Relaxed crystal structures

SbTe2 (P-3m1), relaxed in rev-vdW-DF2:
{"group": "P-3m1", "cell": {"a": 4.449, "c": 5.577}, "sites": [["Sb", "1a", 0, 0, 0], ["Te", "2d", "1/3", "2/3", 0.3129]]}

GeTe2 (P-3m1), relaxed in rev-vdW-DF2:
{"group": "P-3m1", "cell": {"a": 4.201, "c": 5.451}, "sites": [["Ge", "1a", 0, 0, 0], ["Te", "2d", "1/3", "2/3", 0.3004]]}

Po2Te (P-3m1), relaxed in rev-vdW-DF2:
{"group": "P-3m1", "cell": {"a": 4.601, "c": 5.809}, "sites": [["Te", "1a", 0, 0, 0], ["Po", "2d", "1/3", "2/3", 0.3374]]}

AgTe2 (P-3m1), relaxed in rev-vdW-DF2:
{"group": "P-3m1", "cell": {"a": 4.219, "c": 5.168}, "sites": [["Ag", "1a", 0, 0, 0], ["Te", "2d", "1/3", "2/3", 0.2906]]}

BiTe2 (P-3m1), relaxed in rev-vdW-DF2:
{"group": "P-3m1", "cell": {"a": 4.567, "c": 5.592}, "sites": [["Bi", "1a", 0, 0, 0], ["Te", "2d", "1/3", "2/3", 0.317]]}

Sb2Te (P-3m1), relaxed in rev-vdW-DF2:
{"group": "P-3m1", "cell": {"a": 4.405, "c": 5.487}, "sites": [["Te", "1a", 0, 0, 0], ["Sb", "2d", "1/3", "2/3", 0.3482]]}

Ag2Te (P-3m1), relaxed in rev-vdW-DF2:
{"group": "P-3m1", "cell": {"a": 4.353, "c": 4.203}, "sites": [["Te", "1a", 0, 0, 0], ["Ag", "2d", "1/3", "2/3", 0.3427]]}

As2Te (P-3m1), relaxed in rev-vdW-DF2:
{"group": "P-3m1", "cell": {"a": 4.041, "c": 5.072}, "sites": [["Te", "1a", 0, 0, 0], ["As", "2d", "1/3", "2/3", 0.3618]]}
